Relaxed surfaces of Ta3B2C2 (P-6m2)

Miller indices refer to the conventional cell with roughly a = 3.1 Å, c = 8.7 Å. A slab's termination, or an adsorbate's site, needn't be the most stable one. Unless it was free, the lattice is the bulk crystal's, which may come from another functional.

A (11-23) slab with B2Ta5 beyond the crystal's formula (B32C30Ta50), relaxed in PBEsol:
112
Lattice="5.3092 0 0 0 19.6631 0 0 0 26.881" pbc="T T F"
Ta 0.144 1.483 7.687
C 1.818 2.58 8.019
B 4.504 19.012 8.069
B 0.873 19.072 8.08
Ta 3.34 3.894 8.801
Ta 2.644 6.988 8.78
Ta 0 16.833 8.76
Ta 2.662 0.799 8.877
Ta 0.823 13.752 8.934
Ta 0.073 10.719 9.024
C 1.707 5.213 9.238
C 4.372 14.883 9.188
B 1.804 18.196 9.244
C 1.818 11.798 9.282
B 3.552 18.217 9.253
C 4.477 1.978 9.395
B 0.881 8.509 9.354
B 4.431 8.475 9.355
Ta 0.903 3.254 10.004
Ta 5.282 6.306 9.981
Ta 2.68 16.077 9.958
Ta 3.568 13.011 10.091
Ta 0.025 0.051 10.244
Ta 2.63 9.963 10.207
C 4.398 4.398 10.641
B 1.748 7.769 10.75
B 3.52 7.785 10.746
C 1.767 14.189 10.705
B 4.428 17.545 10.731
B 0.899 17.562 10.734
C 1.806 1.227 10.78
C 4.44 11.076 10.799
Ta 3.548 2.446 11.341
Ta 2.639 5.559 11.299
Ta 0.002 15.364 11.317
Ta 0.881 12.276 11.438
Ta 2.663 18.994 11.529
Ta 5.295 9.182 11.562
C 1.752 3.644 12.004
C 4.411 13.462 12.047
B 0.859 6.997 12.085
B 4.399 6.998 12.098
B 1.767 16.811 12.088
B 3.532 16.801 12.074
C 4.425 0.507 12.152
C 1.784 10.337 12.15
Ta 5.28 4.795 12.642
Ta 0.9 1.693 12.728
Ta 2.642 14.605 12.651
Ta 3.556 11.509 12.769
Ta 2.636 8.453 12.904
Ta 5.302 18.269 12.873
C 4.422 2.901 13.348
B 1.74 6.248 13.441
B 3.508 6.248 13.441
C 1.785 12.724 13.406
B 0.878 16.079 13.441
B 4.41 16.079 13.441
C 4.422 9.594 13.533
C 1.785 19.434 13.475
Ta 2.636 4.043 13.977
Ta 5.302 13.89 14.008
Ta 3.556 0.986 14.112
Ta 5.28 7.7 14.239
Ta 0.9 10.802 14.153
Ta 2.642 17.554 14.23
C 1.784 2.158 14.731
C 4.425 11.989 14.729
B 0.859 5.499 14.796
B 4.399 5.498 14.783
B 1.767 15.348 14.793
B 3.532 15.357 14.807
C 4.411 18.696 14.835
C 1.752 8.851 14.877
Ta 5.295 3.313 15.319
Ta 0.881 0.219 15.443
Ta 2.663 13.165 15.352
Ta 3.548 10.05 15.54
Ta 2.639 6.936 15.582
Ta 0.002 16.794 15.564
C 4.44 1.42 16.082
B 1.748 4.727 16.131
B 3.52 4.711 16.135
C 1.806 11.269 16.101
B 0.899 14.597 16.147
C 4.398 8.097 16.24
B 4.428 14.614 16.15
C 1.767 17.969 16.176
Ta 0.025 12.445 16.637
Ta 2.63 2.532 16.674
Ta 3.568 19.147 16.79
Ta 5.282 6.19 16.9
Ta 0.903 9.242 16.877
Ta 2.68 16.082 16.923
B 0.881 3.986 17.527
B 4.431 4.02 17.526
C 4.477 10.518 17.486
C 1.818 0.697 17.599
C 1.707 7.282 17.643
B 3.552 13.941 17.628
B 1.804 13.962 17.637
C 4.372 17.275 17.693
Ta 0.073 1.777 17.857
Ta 0.823 18.406 17.947
Ta 2.662 11.696 18.004
Ta 2.644 5.508 18.101
Ta 3.34 8.602 18.08
Ta 0 15.326 18.121
B 0.873 13.087 18.801
B 4.504 13.147 18.812
C 1.818 9.915 18.862
Ta 0.144 11.013 19.194

A (11-23) slab with Ta3 beyond the crystal's formula (B16C16Ta27), relaxed in PBEsol:
59
Lattice="5.3092 0 0 2.6546 9.8315 0 0 0 25.9489" pbc="T T F"
Ta 5.309 6.225 7.641
Ta 6.131 3.2 7.792
Ta 0.082 0.167 7.866
C 4.363 4.37 8.045
C 1.828 1.254 8.123
B 7.096 7.728 8.189
B 3.546 7.767 8.191
Ta 2.65 5.563 8.831
Ta 3.569 2.471 8.931
Ta 5.29 9.24 9.043
C 4.446 0.525 9.635
C 1.763 3.655 9.559
B 4.418 7.025 9.586
B 6.188 7.055 9.586
Ta 5.296 4.837 10.171
Ta 0.886 1.734 10.282
Ta 2.647 8.453 10.396
C 4.412 2.919 10.899
B 1.755 6.271 10.944
B 3.523 6.27 10.937
C 4.447 9.615 10.982
Ta 2.641 4.056 11.502
Ta 3.563 0.965 11.596
Ta 5.303 7.732 11.738
C 1.775 2.182 12.245
B 4.404 5.541 12.307
B 6.175 5.547 12.301
C 7.087 8.892 12.358
Ta 5.295 3.344 12.876
Ta 0.906 0.257 12.974
Ta 2.64 7.002 13.073
C 4.433 1.453 13.591
B 1.749 4.804 13.642
B 3.521 4.798 13.648
C 4.43 8.164 13.704
Ta 2.648 2.613 14.211
Ta 5.295 6.289 14.447
Ta 6.218 9.38 14.353
C 1.793 0.73 14.967
B 4.41 4.074 15.004
B 6.178 4.075 15.012
C 7.067 7.426 15.049
Ta 5.302 1.892 15.553
Ta 3.541 8.611 15.666
Ta 2.641 5.508 15.778
C 7.101 9.82 16.314
B 1.763 3.32 16.363
B 3.534 3.291 16.363
C 4.418 6.69 16.39
Ta 2.636 1.105 16.906
Ta 6.224 7.875 17.018
Ta 5.304 4.782 17.117
B 0.891 2.578 17.758
B 4.442 2.617 17.76
C 4.483 9.091 17.826
C 1.708 5.975 17.904
Ta 5.391 0.347 18.082
Ta 3.476 7.145 18.157
Ta 2.654 4.12 18.308

A (11-23) slab with B2Ta5 beyond the crystal's formula (B32C30Ta50), relaxed in PBEsol:
112
Lattice="5.3092 0 0 0 19.6631 0 0 0 25.9489" pbc="T T F"
Ta 0.022 6.183 7.64
Ta 0.839 3.182 7.811
Ta 2.801 9.876 7.839
Ta 0.072 0.167 7.926
C 4.372 4.336 8.054
C 1.843 1.253 8.152
B 1.809 7.662 8.185
B 3.564 7.708 8.181
C 4.452 10.955 8.213
B 0.84 17.73 8.328
B 4.467 17.667 8.306
Ta 2.667 5.517 8.834
Ta 3.578 2.461 8.966
Ta 0.014 9.167 9.045
Ta 0.679 12.283 8.98
Ta 5.28 15.481 8.969
Ta 2.636 19.099 9.098
C 4.37 13.596 9.442
C 1.808 10.36 9.546
B 1.774 16.823 9.474
B 3.52 16.85 9.487
C 1.769 3.629 9.585
B 0.899 7.007 9.584
B 4.436 6.987 9.585
C 4.45 0.532 9.706
Ta 5.3 4.813 10.186
Ta 3.546 11.633 10.168
Ta 2.655 14.699 10.171
Ta 0.893 1.718 10.332
Ta 2.66 8.426 10.383
Ta 0.003 18.32 10.505
C 1.733 12.788 10.807
C 4.418 2.909 10.932
B 1.773 6.247 10.941
B 3.537 6.256 10.934
C 4.447 9.618 10.947
B 0.871 16.157 10.964
B 4.4 16.16 10.968
C 1.794 19.454 11.048
Ta 2.647 4.056 11.523
Ta 0.887 10.826 11.501
Ta 5.296 13.945 11.496
Ta 3.559 0.967 11.659
Ta 0.007 7.715 11.722
Ta 2.638 17.587 11.784
C 4.411 12.032 12.188
C 1.78 2.181 12.284
B 0.878 5.535 12.298
B 4.415 5.534 12.306
C 1.778 8.89 12.312
B 1.743 15.385 12.299
B 3.511 15.379 12.29
C 4.411 18.728 12.449
Ta 2.622 13.18 12.805
Ta 5.303 3.344 12.897
Ta 3.551 10.106 12.907
Ta 0.896 0.24 13.042
Ta 2.648 7.002 13.052
Ta 5.276 16.828 13.144
C 1.756 11.28 13.5
C 4.432 1.456 13.637
B 1.76 4.811 13.643
B 4.397 14.624 13.65
B 3.533 4.81 13.651
C 4.435 8.164 13.665
B 0.856 14.629 13.658
C 1.757 17.976 13.76
Ta 2.662 2.63 14.227
Ta 5.292 12.421 14.165
Ta 0.904 9.378 14.29
Ta 5.302 6.29 14.426
Ta 3.541 19.182 14.448
Ta 2.641 16.063 14.452
C 4.449 10.554 14.901
C 1.792 0.728 15.002
B 0.882 4.089 15.014
B 4.427 4.098 15.008
C 1.763 7.436 15.017
B 1.745 13.848 14.981
B 3.525 13.851 14.985
C 4.388 17.22 15.142
Ta 2.658 11.688 15.444
Ta 0.006 1.92 15.566
Ta 3.548 8.627 15.616
Ta 2.646 5.532 15.763
Ta 0 15.309 15.778
Ta 0.891 18.376 15.781
C 1.795 9.813 16.243
B 3.554 3.338 16.365
B 1.781 3.359 16.364
C 4.424 6.717 16.364
C 4.463 19.648 16.403
B 0.865 13.158 16.462
B 4.428 13.185 16.475
C 1.715 16.412 16.507
Ta 2.668 1.178 16.903
Ta 5.291 10.909 16.851
Ta 0.923 7.885 16.982
Ta 2.625 14.528 16.98
Ta 3.334 17.725 16.969
Ta 0.013 4.828 17.115
B 1.813 12.341 17.643
B 3.494 12.278 17.621
C 1.797 19.053 17.736
B 0.91 2.637 17.768
B 4.463 2.683 17.764
C 4.498 9.092 17.797
C 1.718 6.01 17.894
Ta 2.726 10.179 18.023
Ta 0.146 0.469 18.11
Ta 3.493 7.163 18.138
Ta 2.677 4.162 18.309

A (11-23) slab with B4Ta6 beyond the crystal's formula (B32C28Ta48), relaxed in PBEsol:
108
Lattice="5.3092 0 0 0 19.6631 0 0 0 25.9489" pbc="T T F"
Ta 0.025 6.227 7.661
Ta 0.846 3.194 7.816
Ta 0.076 0.152 7.919
C 4.385 4.323 8.068
C 1.837 1.248 8.15
B 1.81 7.601 8.191
B 3.587 7.646 8.196
B 4.471 17.645 8.291
B 0.84 17.707 8.307
Ta 2.673 5.509 8.843
Ta 3.575 2.463 8.969
Ta 0.083 9.148 9.047
Ta 5.278 15.451 8.97
Ta 0.793 12.311 9.114
Ta 2.637 19.091 9.083
C 4.352 13.494 9.393
C 1.78 10.423 9.463
B 1.771 16.806 9.463
B 3.52 16.832 9.471
C 1.776 3.618 9.597
B 0.9 7.026 9.602
B 4.43 6.978 9.604
C 4.451 0.524 9.695
Ta 0.001 4.796 10.201
Ta 2.66 14.679 10.161
Ta 0.889 1.717 10.325
Ta 2.655 8.533 10.261
Ta 3.559 11.595 10.26
Ta 0.007 18.311 10.483
C 4.409 2.902 10.936
B 1.769 6.264 10.938
B 3.533 6.26 10.931
C 4.443 9.63 10.896
C 1.744 12.78 10.872
B 0.87 16.15 10.953
B 4.396 16.144 10.957
C 1.796 19.45 11.034
Ta 2.644 4.045 11.533
Ta 5.29 13.945 11.511
Ta 3.554 0.96 11.65
Ta 0.866 10.819 11.551
Ta 0.003 7.755 11.708
Ta 2.64 17.576 11.754
C 4.406 12.025 12.225
C 1.777 2.174 12.292
B 0.874 5.544 12.298
B 4.408 5.536 12.304
C 1.791 8.893 12.286
B 1.743 15.377 12.293
B 3.506 15.365 12.287
C 4.41 18.73 12.42
Ta 2.621 13.166 12.819
Ta 5.296 3.33 12.916
Ta 3.545 10.083 12.917
Ta 0.89 0.262 13.031
Ta 2.641 7.016 13.033
Ta 5.276 16.842 13.13
C 1.756 11.278 13.528
B 1.753 4.809 13.645
C 4.446 1.452 13.662
B 3.528 4.801 13.651
C 4.432 8.171 13.657
B 0.852 14.643 13.662
B 4.397 14.631 13.656
C 1.752 17.983 13.724
Ta 2.657 2.591 14.24
Ta 5.295 12.432 14.194
Ta 0.9 9.385 14.299
Ta 5.299 6.3 14.416
Ta 2.636 16.064 14.438
Ta 3.521 19.189 14.398
C 4.451 10.559 14.915
B 0.878 4.085 15.017
B 4.424 4.081 15.011
C 1.754 7.444 15.013
B 1.741 13.864 14.992
B 3.525 13.859 14.996
C 1.789 0.715 15.053
C 4.399 17.228 15.077
Ta 2.662 11.697 15.466
Ta 3.543 8.629 15.624
Ta 0.001 1.812 15.688
Ta 2.656 5.549 15.747
Ta 0.904 18.413 15.689
Ta 0.006 15.329 15.788
B 3.555 3.32 16.347
B 1.775 3.367 16.345
C 1.797 9.822 16.254
C 4.431 6.727 16.352
B 0.865 13.177 16.478
B 4.425 13.202 16.486
C 4.434 19.585 16.486
C 1.697 16.514 16.556
Ta 3.447 17.697 16.835
Ta 2.737 1.198 16.902
Ta 5.291 10.917 16.865
Ta 0.921 7.882 16.979
Ta 2.624 14.557 16.979
Ta 0.019 4.836 17.106
B 3.494 12.301 17.641
B 1.816 12.363 17.658
B 0.933 2.699 17.752
B 4.465 2.745 17.758
C 4.491 9.097 17.799
C 1.731 6.022 17.881
Ta 2.731 10.193 18.03
Ta 3.501 7.151 18.133
Ta 2.679 4.118 18.288

A (11-23) slab with B2Ta3 beyond the crystal's formula (B32C30Ta48), relaxed in PBEsol:
110
Lattice="5.3092 0 0 0 19.6631 0 0 0 25.7376" pbc="T T F"
Ta 0.767 3.154 7.701
Ta 0.053 0.148 7.827
Ta 2.809 9.846 7.753
C 4.38 4.239 8.046
C 1.799 1.239 8.078
B 1.86 7.712 8.141
C 4.468 10.969 8.102
B 3.546 7.806 8.176
B 4.458 17.648 8.201
B 0.828 17.718 8.219
Ta 2.756 5.519 8.749
Ta 3.529 2.442 8.889
Ta 0.674 12.303 8.888
Ta 5.276 15.473 8.862
Ta 0.017 9.189 8.957
Ta 2.62 19.083 8.997
B 0.913 6.954 9.349
C 4.366 13.592 9.343
C 1.764 3.644 9.446
B 4.472 6.975 9.38
B 1.764 16.815 9.369
B 3.511 16.839 9.383
C 1.825 10.365 9.455
C 4.437 0.522 9.604
Ta 0.007 4.823 10.03
Ta 3.559 11.63 10.075
Ta 2.652 14.691 10.068
Ta 0.874 1.723 10.235
Ta 2.683 8.442 10.329
Ta 5.303 18.312 10.399
C 1.735 12.784 10.714
C 4.41 2.91 10.824
B 1.78 6.269 10.81
B 3.552 6.266 10.801
C 4.459 9.622 10.857
B 0.867 16.154 10.856
B 4.396 16.153 10.861
C 1.786 19.452 10.939
Ta 2.653 4.075 11.394
Ta 0.895 10.838 11.415
Ta 5.293 13.946 11.399
Ta 3.55 0.971 11.564
Ta 0.004 7.723 11.622
Ta 2.632 17.583 11.67
C 4.414 12.033 12.093
C 1.792 2.19 12.181
B 0.889 5.547 12.181
B 4.426 5.536 12.19
C 1.773 8.889 12.233
B 1.742 15.383 12.192
B 3.51 15.378 12.185
C 4.41 18.72 12.339
Ta 2.621 13.183 12.704
Ta 0.004 3.36 12.772
Ta 3.554 10.1 12.808
Ta 0.9 0.245 12.93
Ta 2.659 6.985 12.966
Ta 5.276 16.826 13.034
C 1.755 11.288 13.399
C 4.427 1.457 13.505
B 1.771 4.809 13.548
B 4.397 14.625 13.546
B 3.544 4.798 13.557
C 4.446 8.156 13.557
B 0.855 14.63 13.553
C 1.759 17.975 13.645
Ta 2.659 2.622 14.116
Ta 5.287 12.426 14.067
Ta 0.896 9.375 14.173
Ta 5.308 6.271 14.344
Ta 2.639 16.062 14.339
Ta 3.55 19.17 14.323
C 4.44 10.556 14.798
C 1.805 0.724 14.881
B 0.897 4.079 14.936
B 4.435 4.076 14.928
C 1.756 7.435 14.913
B 1.742 13.855 14.876
B 3.522 13.854 14.881
C 4.389 17.224 15.023
Ta 2.648 11.697 15.338
Ta 0.028 1.903 15.408
Ta 3.529 8.622 15.503
Ta 2.661 5.523 15.708
Ta 5.306 15.317 15.67
Ta 0.904 18.378 15.663
C 1.782 9.823 16.134
C 4.418 6.702 16.291
C 4.479 19.644 16.283
B 1.817 3.37 16.357
B 3.567 3.391 16.389
B 0.857 13.169 16.355
B 4.419 13.193 16.368
C 1.711 16.416 16.394
Ta 5.275 10.925 16.741
Ta 2.672 1.156 16.78
Ta 0.874 7.903 16.848
Ta 3.328 17.705 16.85
Ta 2.621 14.536 16.876
Ta 0.102 4.826 16.989
B 3.482 12.291 17.519
B 1.803 12.36 17.537
B 0.891 2.539 17.562
B 4.515 2.633 17.597
C 1.813 19.04 17.636
C 1.725 6.107 17.692
C 4.454 9.106 17.659
Ta 2.708 10.197 17.91
Ta 0.155 0.499 17.984
Ta 3.422 7.192 18.036

A (11-23) slab with B2Ta2 beyond the crystal's formula (B16C14Ta23), relaxed in PBEsol:
53
Lattice="5.3092 0 0 2.6546 9.8315 0 0 0 25.5263" pbc="T T F"
Ta 5.44 1.483 7.682
C 1.808 2.566 8.022
B 7.142 9.191 8.086
B 3.514 9.262 8.1
Ta 3.344 3.878 8.808
Ta 2.643 7.029 8.76
Ta 2.653 0.798 8.894
C 1.722 5.169 9.255
B 4.447 8.381 9.258
B 6.195 8.403 9.275
C 4.467 1.968 9.401
Ta 0.907 3.223 10.01
Ta 5.317 6.27 9.972
Ta 5.318 0.059 10.265
C 4.4 4.373 10.638
B 3.542 7.742 10.746
B 7.073 7.738 10.749
C 1.795 1.225 10.795
Ta 2.656 5.54 11.304
Ta 3.548 2.432 11.358
Ta 5.304 9.176 11.553
C 1.769 3.629 12.02
B 4.413 6.98 12.089
B 6.18 6.972 12.076
C 4.416 0.498 12.187
Ta 5.291 4.778 12.622
Ta 0.902 1.69 12.763
Ta 2.636 8.434 12.905
C 4.416 2.883 13.339
B 1.758 6.232 13.437
B 3.526 6.24 13.45
C 4.424 9.583 13.506
Ta 2.65 4.037 13.973
Ta 3.548 0.949 14.168
Ta 5.31 7.673 14.223
C 1.795 2.156 14.732
B 4.418 5.475 14.778
B 6.196 5.47 14.78
C 7.055 8.839 14.888
Ta 5.318 3.321 15.262
Ta 0.907 0.158 15.516
Ta 2.662 6.943 15.554
C 4.467 1.413 16.125
B 1.793 4.831 16.268
B 3.54 4.81 16.251
C 4.377 8.043 16.271
Ta 2.653 2.583 16.632
Ta 5.998 9.334 16.718
Ta 5.298 6.184 16.767
B 4.488 4.022 17.441
B 6.168 3.95 17.427
C 1.808 0.814 17.504
Ta 5.44 1.898 17.844

A (11-23) slab with C2Ta6 beyond the crystal's formula (B28C30Ta48), relaxed in PBEsol:
106
Lattice="5.3092 0 0 0 19.6631 0 0 0 25.8214" pbc="T T F"
C 1.575 4.979 7.532
Ta 0.052 6.164 8.186
Ta 0.848 3.267 8.339
Ta 2.659 16.049 8.251
Ta 3.482 13.028 8.403
Ta 0.092 0.156 8.473
Ta 2.729 9.998 8.484
C 1.822 1.233 8.739
C 4.399 4.328 8.739
C 4.485 11.082 8.739
C 1.716 14.194 8.66
B 3.514 7.801 8.835
B 0.899 17.584 8.792
B 4.449 17.551 8.8
B 1.77 7.792 8.858
Ta 2.634 5.52 9.323
Ta 0 15.381 9.437
Ta 0.916 12.299 9.549
Ta 3.542 2.453 9.554
Ta 2.651 19.06 9.649
Ta 5.279 9.23 9.653
C 4.452 0.523 10.245
C 1.766 3.651 10.161
B 0.879 7.042 10.187
B 4.408 7.027 10.196
C 4.425 13.484 10.176
B 1.767 16.85 10.195
B 3.538 16.878 10.2
C 1.794 10.354 10.261
Ta 5.296 4.83 10.786
Ta 2.648 14.662 10.783
Ta 0.895 1.704 10.904
Ta 3.55 11.564 10.894
Ta 2.656 8.458 11.033
Ta 0.001 18.281 10.994
C 4.413 2.918 11.494
B 3.524 6.274 11.543
C 1.763 12.743 11.51
B 0.872 16.097 11.546
B 1.757 6.273 11.552
C 4.454 9.616 11.608
B 4.415 16.099 11.559
C 1.802 19.441 11.593
Ta 2.641 4.067 12.114
Ta 5.297 13.888 12.127
Ta 3.569 0.956 12.211
Ta 0.907 10.799 12.224
Ta 2.65 17.558 12.34
Ta 5.3 7.724 12.356
C 1.776 2.174 12.845
B 0.873 5.531 12.911
B 4.403 5.531 12.911
C 4.44 12.013 12.864
B 1.754 15.363 12.911
B 3.523 15.363 12.911
C 1.776 8.888 12.976
C 4.44 18.712 12.957
Ta 5.3 3.338 13.465
Ta 2.65 13.167 13.481
Ta 0.907 0.263 13.597
Ta 3.569 10.106 13.61
Ta 2.641 6.995 13.707
Ta 5.297 16.837 13.694
C 4.454 1.446 14.214
C 1.802 11.284 14.228
B 1.757 4.789 14.27
B 3.524 4.788 14.278
C 4.413 8.144 14.327
B 0.872 14.628 14.276
B 4.415 14.626 14.262
C 1.763 17.982 14.312
Ta 2.656 2.604 14.789
Ta 0.001 12.444 14.828
Ta 0.895 9.358 14.917
Ta 3.55 19.161 14.927
Ta 5.296 6.232 15.035
Ta 2.648 16.063 15.039
C 1.794 0.708 15.56
B 0.879 4.02 15.635
B 4.408 4.035 15.626
C 4.452 10.539 15.576
B 3.538 13.847 15.622
B 1.767 13.875 15.626
C 4.425 17.241 15.645
C 1.766 7.411 15.66
Ta 5.279 1.832 16.168
Ta 2.651 11.665 16.173
Ta 3.542 8.609 16.267
Ta 0.916 18.426 16.272
Ta 0 15.344 16.384
Ta 2.634 5.542 16.498
B 1.77 3.269 16.963
B 3.514 3.261 16.986
B 0.899 13.141 17.029
B 4.449 13.174 17.022
C 4.399 6.734 17.083
C 1.822 9.829 17.082
C 4.485 19.643 17.082
C 1.716 16.531 17.161
Ta 2.729 1.064 17.338
Ta 0.092 10.906 17.349
Ta 3.482 17.697 17.418
Ta 0.848 7.795 17.482
Ta 0.052 4.898 17.635
Ta 2.659 14.676 17.57
C 1.575 6.083 18.29

A (11-23) slab with Ta beyond the crystal's formula (B16C16Ta25), relaxed in PBEsol:
57
Lattice="5.3092 0 0 2.6546 9.8315 0 0 0 25.7376" pbc="T T F"
Ta 6.067 3.166 7.69
Ta 0.065 0.125 7.788
C 1.796 1.25 8.046
C 4.371 4.269 8.039
B 7.139 7.773 8.15
B 3.513 7.875 8.188
Ta 2.746 5.56 8.739
Ta 3.526 2.457 8.861
Ta 5.287 9.249 8.957
C 1.757 3.668 9.426
B 4.444 7.013 9.383
B 6.196 6.995 9.352
C 4.448 0.516 9.557
Ta 5.307 4.842 10.02
Ta 0.87 1.729 10.192
Ta 2.661 8.464 10.358
C 4.403 2.921 10.797
B 1.761 6.286 10.813
B 3.536 6.28 10.803
C 4.45 9.615 10.894
Ta 2.639 4.082 11.381
Ta 3.553 0.98 11.515
Ta 5.295 7.731 11.63
C 1.784 2.194 12.15
B 4.412 5.54 12.188
B 6.184 5.553 12.183
C 7.077 8.884 12.279
Ta 5.302 3.366 12.75
Ta 0.905 0.257 12.869
Ta 2.647 6.979 12.988
C 4.422 1.461 13.459
B 1.757 4.805 13.55
B 3.53 4.792 13.555
C 4.438 8.151 13.588
Ta 2.64 2.614 14.108
Ta 6.207 9.365 14.222
Ta 5.294 6.263 14.357
C 1.795 0.73 14.844
B 4.415 4.059 14.925
B 6.19 4.065 14.935
C 7.058 7.424 14.941
Ta 5.316 1.881 15.38
Ta 3.525 8.616 15.545
Ta 2.652 5.503 15.718
C 7.102 9.829 16.181
C 4.411 6.677 16.311
B 1.79 3.332 16.354
B 3.541 3.35 16.385
Ta 2.632 1.096 16.781
Ta 6.18 7.889 16.877
Ta 5.4 4.785 16.998
B 0.858 2.47 17.549
B 4.484 2.573 17.588
C 1.716 6.076 17.698
C 4.45 9.095 17.691
Ta 5.374 0.388 17.95
Ta 3.412 7.18 18.048

A (11-23) slab with B2Ta3 beyond the crystal's formula (B32C30Ta48), relaxed in PBEsol:
110
Lattice="5.3092 0 0 0 19.6631 0 0 0 26.881" pbc="T T F"
Ta 0.117 1.417 7.649
C 1.776 2.527 7.993
B 4.48 18.964 8.049
B 0.851 19.026 8.064
Ta 3.235 3.85 8.788
Ta 5.291 16.798 8.755
Ta 2.637 0.755 8.855
Ta 0.828 13.733 8.948
Ta 0.077 10.697 9.065
C 4.362 14.86 9.196
B 1.784 18.164 9.234
B 3.531 18.183 9.237
C 4.439 1.943 9.346
C 1.742 5.156 9.319
C 1.835 11.8 9.3
B 4.495 8.528 9.446
B 0.87 8.626 9.492
Ta 0.861 3.206 9.977
Ta 0.112 6.323 10.008
Ta 2.666 16.054 9.959
Ta 3.572 12.999 10.114
Ta 0 0.022 10.222
Ta 2.649 9.988 10.249
C 4.413 4.42 10.578
B 1.802 7.772 10.688
B 3.55 7.751 10.65
C 1.758 14.172 10.72
B 0.882 17.539 10.723
B 4.412 17.523 10.723
C 1.786 1.211 10.751
C 4.46 11.068 10.847
Ta 2.678 5.568 11.239
Ta 3.528 2.449 11.305
Ta 5.297 15.351 11.325
Ta 0.89 12.261 11.463
Ta 2.642 18.979 11.509
Ta 0.023 9.202 11.664
C 1.767 3.635 11.979
C 4.409 0.496 12.127
B 0.899 7.014 12.078
B 4.434 7.014 12.088
C 4.401 13.456 12.068
B 1.753 16.799 12.082
B 3.518 16.793 12.07
C 1.806 10.338 12.197
Ta 0.002 4.821 12.602
Ta 0.888 1.695 12.697
Ta 2.626 14.612 12.668
Ta 3.555 11.523 12.801
Ta 2.652 8.451 12.949
Ta 5.289 18.265 12.857
C 4.422 2.904 13.288
B 1.778 6.248 13.441
B 3.548 6.248 13.441
C 1.778 12.729 13.431
B 0.862 16.079 13.441
B 4.394 16.079 13.441
C 1.778 19.43 13.45
C 4.422 9.592 13.593
Ta 2.652 4.044 13.932
Ta 5.289 13.894 14.024
Ta 3.555 0.973 14.08
Ta 0.888 10.8 14.184
Ta 2.626 17.547 14.213
Ta 0.002 7.675 14.279
C 1.806 2.157 14.684
B 0.899 5.481 14.803
B 4.434 5.482 14.793
C 4.409 12 14.754
B 1.753 15.36 14.799
B 3.518 15.365 14.811
C 4.401 18.702 14.813
C 1.767 8.861 14.902
Ta 0.023 3.293 15.217
Ta 0.89 0.234 15.418
Ta 2.642 13.179 15.372
Ta 2.678 6.927 15.642
Ta 3.528 10.047 15.576
Ta 5.297 16.807 15.556
C 4.46 1.428 16.034
C 1.786 11.284 16.13
B 1.802 4.724 16.193
B 3.55 4.745 16.231
B 0.882 14.62 16.158
B 4.412 14.636 16.158
C 1.758 17.986 16.161
C 4.413 8.075 16.303
Ta 2.649 2.507 16.632
Ta 0 12.474 16.659
Ta 3.572 19.16 16.767
Ta 0.112 6.172 16.873
Ta 0.861 9.289 16.904
Ta 2.666 16.105 16.922
B 0.87 3.869 17.389
B 4.495 3.967 17.435
C 4.439 10.552 17.535
C 1.835 0.696 17.581
C 1.742 7.34 17.562
B 1.784 13.995 17.648
B 3.531 13.976 17.644
C 4.362 17.299 17.685
Ta 0.077 1.799 17.816
Ta 0.828 18.426 17.933
Ta 2.637 11.741 18.026
Ta 3.235 8.645 18.093
Ta 5.291 15.361 18.126
B 0.851 13.133 18.817
B 4.48 13.194 18.832
C 1.776 9.968 18.888
Ta 0.117 11.079 19.232
